Relaxed surfaces of Sc5HfN4 (C2/m)

Miller indices refer to the conventional cell with roughly a = 14.0 Å, b = 3.2 Å, c = 6.5 Å, beta = 103.4°. A slab's termination, or an adsorbate's site, needn't be the most stable one. Unless it was free, the lattice is the bulk crystal's, which may come from another functional.

A (100) slab (2 Hf, 8 N and 10 Sc atoms), relaxed in r2SCAN:
20
Lattice="3.2049 0 0 0 6.4571 0 0 0 26.2769" pbc="T T F"
N 0 0 7.52
Sc 1.602 1.488 7.577
Sc 1.602 4.968 7.571
N 1.602 1.592 9.744
Sc 0 3.24 9.73
N 1.602 4.859 9.742
Hf 0 6.454 9.777
N 0 0.017 12.013
Sc 1.602 1.521 11.96
Sc 1.602 4.941 12.024
Sc 0 3.326 14.316
N 1.602 4.83 14.264
Sc 0 6.363 14.253
Sc 1.602 1.607 16.547
N 0 3.254 16.533
Hf 1.602 4.85 16.5
N 0 6.445 16.535
Sc 0 3.359 18.699
Sc 0 6.336 18.706
N 1.602 4.847 18.757

A (001) slab (2 Hf, 8 N and 10 Sc atoms), relaxed in r2SCAN with the first 7 atoms held:
20
Lattice="3.2049 0 0 1.6024 6.9456 0 0 0 26.4065" pbc="T T F"
N 1.602 1.119 11.044
Sc 3.205 5.904 11.472
Sc 3.205 1.5 12.626
Sc 1.602 4.041 13.78
N 1.602 1.881 14.208
Sc 3.205 6.645 14.819
N 3.205 4.436 15.227
Sc 1.602 2.407 7.496
N 1.602 0.441 8.094
Sc 3.205 5.249 8.404
N 3.205 2.914 8.886
Hf 3.205 0.753 9.494
N 1.602 5.517 9.965
Sc 1.602 3.347 10.371
Hf 3.205 2.232 15.777
N 3.205 0.054 16.335
Sc 1.602 4.809 16.697
N 1.602 2.628 17.317
Sc 1.602 0.435 17.853
Sc 3.205 3.05 18.712

A (11-2) slab (5 Hf, 20 N and 25 Sc atoms), relaxed in r2SCAN:
50
Lattice="7.1281 0 0 2.9025 8.6229 0 0 0 24.2395" pbc="T T F"
Sc 3.509 3.753 7.452
Sc 6.507 5.129 7.483
Sc 5.045 0.565 7.611
N 8.58 4.321 7.571
N 4.29 5.714 7.567
N 7.191 7.148 7.552
Sc 4.974 7.784 7.637
N 10.011 8.573 7.601
Sc 0.734 2.144 7.705
Hf 9.289 6.453 7.747
N 4.98 0.704 9.806
N 7.84 2.12 9.843
Sc 4.323 5.78 9.802
N 2.165 6.432 9.823
Sc 7.15 7.232 9.794
N 5.024 7.857 9.834
Sc 2.841 1.325 9.882
Sc 5.716 2.759 9.886
Sc 1.445 4.272 9.891
Hf 2.896 8.589 9.868
Sc 4.993 0.744 12.025
Sc 4.995 7.935 12.035
N 2.847 1.38 12.135
Hf 0.71 2.108 12.12
N 5.701 2.836 12.105
N 1.432 4.252 12.125
Sc 2.161 6.419 12.12
N 2.891 8.587 12.115
Sc 3.556 3.472 12.214
Sc 6.455 4.904 12.205
Sc 10.006 8.566 14.349
Sc 2.832 1.457 14.354
N 0.709 2.096 14.397
Sc 5.707 2.89 14.357
N 3.569 3.512 14.433
Hf 8.555 4.25 14.371
N 6.426 4.982 14.405
Sc 4.301 5.607 14.445
N 2.158 6.407 14.417
Sc 7.128 7.059 14.437
Sc 7.815 2.072 16.535
Hf 2.162 6.386 16.493
Sc 3.503 3.651 16.628
N 1.44 4.265 16.639
Sc 6.477 5.054 16.603
N 4.26 5.69 16.687
N 7.161 7.125 16.672
N 2.871 8.518 16.669
Sc 5.039 0.463 16.788
Sc 4.944 7.71 16.757

A (401) slab (4 Hf, 16 N and 20 Sc atoms), relaxed in r2SCAN with the first 17 atoms held:
40
Lattice="3.2049 0 0 1.6024 16.0216 0 0 0 28.442" pbc="T T F"
N 3.205 3.02 12.181
N 3.205 13.703 12.186
Sc 1.602 15.083 12.774
Hf 1.602 4.471 12.86
Sc 3.205 9.881 12.945
N 3.205 5.922 13.538
N 1.602 11.26 13.534
Sc 1.602 7.398 14.221
Sc 3.205 12.652 14.171
Sc 3.205 2.145 14.271
N 1.602 3.537 14.909
N 3.205 8.875 14.904
Sc 3.205 4.916 15.497
Hf 1.602 10.326 15.582
Sc 3.205 15.736 15.668
N 3.205 1.093 16.256
N 3.205 11.777 16.261
Sc 1.602 14.196 7.548
N 3.205 15.608 8.119
Sc 3.205 0.885 8.79
Sc 3.205 11.871 8.895
N 1.602 13.201 9.486
Hf 3.205 14.649 10.16
Sc 3.205 4.056 10.251
N 3.205 0.092 10.816
N 1.602 5.428 10.834
Sc 1.602 1.572 11.484
Sc 3.205 6.772 11.513
Sc 1.602 12.32 11.565
Sc 3.205 8.024 16.931
Sc 1.602 2.477 17.021
Sc 1.602 13.201 16.962
N 1.602 9.363 17.61
N 3.205 14.676 17.634
Hf 3.205 0.118 18.239
Sc 3.205 10.736 18.19
N 1.602 1.419 18.878
Sc 3.205 13.901 19.681
N 1.602 15.277 20.299
Sc 1.602 0.698 20.742
